Relaxed structures from a DFT study of gaseous Zr(SH)4; name: tetrakis(sulfanyl)zirconium

They can include metastable forms and fragments. An ion may have rearranged or come apart. Learned potentials proposed many of the starting structures.

The neutral form of Zr(SH)4 (4 H, 4 S and 1 Zr atoms, singlet), relaxed in ωB97X-D3(BJ):
9
pbc="F F F"
Zr 0 -0.001 0
S -1.656 1.749 0.056
H -0.687 2.594 0.459
S -0.926 -1.923 -1.12
H -1.705 -2.123 -0.04
S 1.953 0.747 -1.197
H 1.135 1.193 -2.17
S 0.622 -0.58 2.255
H 1.265 -1.654 1.758

The cation of Zr(SH)4 (4 H, 4 S and 1 Zr atoms, charge +1, doublet), relaxed in ωB97X-D3(BJ):
9
pbc="F F F"
Zr -0.004 0.12 -0.1
S -1.68 1.754 0.227
H -0.955 2.72 -0.372
S -0.827 -2.191 -0.445
H -2.01 -1.97 0.16
S 1.949 0.615 -1.336
H 1.552 1.873 -1.612
S 0.416 -1.186 1.966
H 1.558 -1.735 1.51

The anion of Zr(SH)4 (4 H, 4 S and 1 Zr atoms, charge -1, doublet), relaxed in ωB97X-D3(BJ):
9
pbc="F F F"
Zr -0.321 -0.073 0.05
S -2.001 1.741 0.262
H -1.276 2.601 0.998
S -1.318 -1.961 -1.214
H -0.274 -2.807 -1.172
S 1.738 0.752 -1.064
H 1.226 1.116 -2.251
S 0.465 -0.822 2.303
H 1.762 -0.547 2.089
